Relaxed surfaces of CoNi3 (I4/mmm)

Miller indices refer to the conventional cell with roughly a = 3.5 Å, c = 7.0 Å. A slab's termination, or an adsorbate's site, needn't be the most stable one. Unless it was free, the lattice is the bulk crystal's, which may come from another functional.

A (112) slab (5 Co and 15 Ni atoms, net moment 19.2 μB), relaxed in RPBE:
20
Lattice="4.363 0 0 0 5.0091 0 0 0 22.2231" pbc="T T F"
Ni 2.192 1.262 7.038
Ni 4.358 2.505 7.022
Ni 2.192 3.747 7.038
Co 0.007 0 7.072
Co 2.935 2.505 9.037
Ni 2.922 0 9.054
Ni 0.745 1.255 9.068
Ni 0.745 3.754 9.068
Co 1.488 0 11.112
Ni 3.669 1.253 11.112
Ni 1.488 2.505 11.112
Ni 3.669 3.756 11.112
Ni 0.054 0 13.169
Ni 2.23 1.255 13.155
Co 0.04 2.505 13.187
Ni 2.23 3.754 13.155
Co 2.968 0 15.151
Ni 0.783 1.262 15.185
Ni 2.98 2.505 15.201
Ni 0.783 3.747 15.185

A (112) slab with O added as an adsorbate (10 Co, 30 Ni and 1 O atoms, net moment 38.2 μB), relaxed in RPBE with the first 24 atoms held:
41
Lattice="4.363 5.0091 0 -4.363 5.0091 0 0 0 22.2231" pbc="T T F"
Ni -0.005 2.505 5.772
Ni -2.171 3.747 5.788
Ni 2.192 3.747 5.788
Co -4.356 5.009 5.822
Co 0.007 5.009 5.822
Ni -2.171 6.271 5.788
Ni 2.192 6.271 5.788
Ni -0.005 7.514 5.772
Ni 0.745 1.255 7.818
Co -1.428 2.505 7.787
Ni 0.745 3.754 7.818
Ni -1.441 5.009 7.804
Ni 2.922 5.009 7.804
Ni 0.745 6.264 7.818
Co -1.428 7.514 7.787
Ni 0.745 8.763 7.818
Ni -0.694 1.253 9.862
Ni 1.488 2.505 9.862
Ni -0.694 3.756 9.862
Co -2.875 5.009 9.862
Co 1.488 5.009 9.862
Ni -0.694 6.262 9.862
Ni 1.488 7.514 9.862
Ni -0.694 8.765 9.862
Co 0.038 2.509 11.919
Ni 2.239 3.744 11.915
Ni -2.125 3.759 11.891
Ni -4.31 5.009 11.902
Ni 0.052 5.015 11.917
Ni -2.128 6.26 11.911
Ni 2.216 6.267 11.912
Co 0.044 7.514 11.93
Ni 0.74 1.268 13.91
Ni -1.382 2.52 13.921
Ni 0.803 3.723 13.907
Co 2.972 5.017 13.878
Ni 0.816 8.811 13.901
Co -1.399 4.991 13.989
Ni 0.833 6.275 14.03
Ni -1.388 7.558 14.044
O -0.676 6.219 15.142

A (112) slab with O added as an adsorbate (10 Co, 30 Ni and 1 O atoms, net moment 38.4 μB), relaxed in RPBE with the first 24 atoms held:
41
Lattice="4.363 5.0091 0 -4.363 5.0091 0 0 0 22.2231" pbc="T T F"
Ni -0.005 2.505 5.772
Ni -2.171 3.747 5.788
Ni 2.192 3.747 5.788
Co -4.356 5.009 5.822
Co 0.007 5.009 5.822
Ni -2.171 6.271 5.788
Ni 2.192 6.271 5.788
Ni -0.005 7.514 5.772
Ni 0.745 1.255 7.818
Co -1.428 2.505 7.787
Ni 0.745 3.754 7.818
Ni -1.441 5.009 7.804
Ni 2.922 5.009 7.804
Ni 0.745 6.264 7.818
Co -1.428 7.514 7.787
Ni 0.745 8.763 7.818
Ni -0.694 1.253 9.862
Ni 1.488 2.505 9.862
Ni -0.694 3.756 9.862
Co -2.875 5.009 9.862
Co 1.488 5.009 9.862
Ni -0.694 6.262 9.862
Ni 1.488 7.514 9.862
Ni -0.694 8.765 9.862
Co 0.029 2.506 11.933
Ni -2.137 3.753 11.889
Ni 2.233 3.751 11.89
Ni -4.303 4.997 11.923
Ni 0.044 5.002 11.914
Ni -2.128 6.253 11.905
Ni 2.238 6.27 11.912
Co 0.051 7.516 11.939
Ni 0.769 1.293 13.9
Ni 0.835 3.755 13.908
Co 2.965 5.01 13.884
Ni 0.762 6.236 13.912
Ni -1.379 7.519 13.923
Ni -1.379 2.46 14.045
Co -1.37 5.052 13.991
Ni 0.744 8.777 14.03
O -2.099 3.81 15.129

A (112) slab with O added as an adsorbate (10 Co, 30 Ni and 1 O atoms, net moment 38.2 μB), relaxed in RPBE with the first 24 atoms held:
41
Lattice="4.363 5.0091 0 -4.363 5.0091 0 0 0 22.2231" pbc="T T F"
Ni -0.005 2.505 5.772
Ni -2.171 3.747 5.788
Ni 2.192 3.747 5.788
Co -4.356 5.009 5.822
Co 0.007 5.009 5.822
Ni -2.171 6.271 5.788
Ni 2.192 6.271 5.788
Ni -0.005 7.514 5.772
Ni 0.745 1.255 7.818
Co -1.428 2.505 7.787
Ni 0.745 3.754 7.818
Ni -1.441 5.009 7.804
Ni 2.922 5.009 7.804
Ni 0.745 6.264 7.818
Co -1.428 7.514 7.787
Ni 0.745 8.763 7.818
Ni -0.694 1.253 9.862
Ni 1.488 2.505 9.862
Ni -0.694 3.756 9.862
Co -2.875 5.009 9.862
Co 1.488 5.009 9.862
Ni -0.694 6.262 9.862
Ni 1.488 7.514 9.862
Ni -0.694 8.765 9.862
Co 0.042 2.505 11.932
Ni 2.234 3.747 11.911
Ni -2.136 3.761 11.888
Ni -4.302 5.021 11.927
Ni 0.061 4.997 11.927
Ni -2.129 6.271 11.911
Ni 2.227 6.258 11.888
Co 0.039 7.514 11.929
Ni -1.437 2.505 13.912
Co -1.374 4.965 13.874
Co 2.989 5.054 13.874
Ni 0.781 6.271 13.91
Ni 0.781 8.756 13.91
Ni 0.772 1.229 14.028
Ni 0.772 3.78 14.028
Ni -1.352 7.514 14.066
O 1.512 2.505 15.156
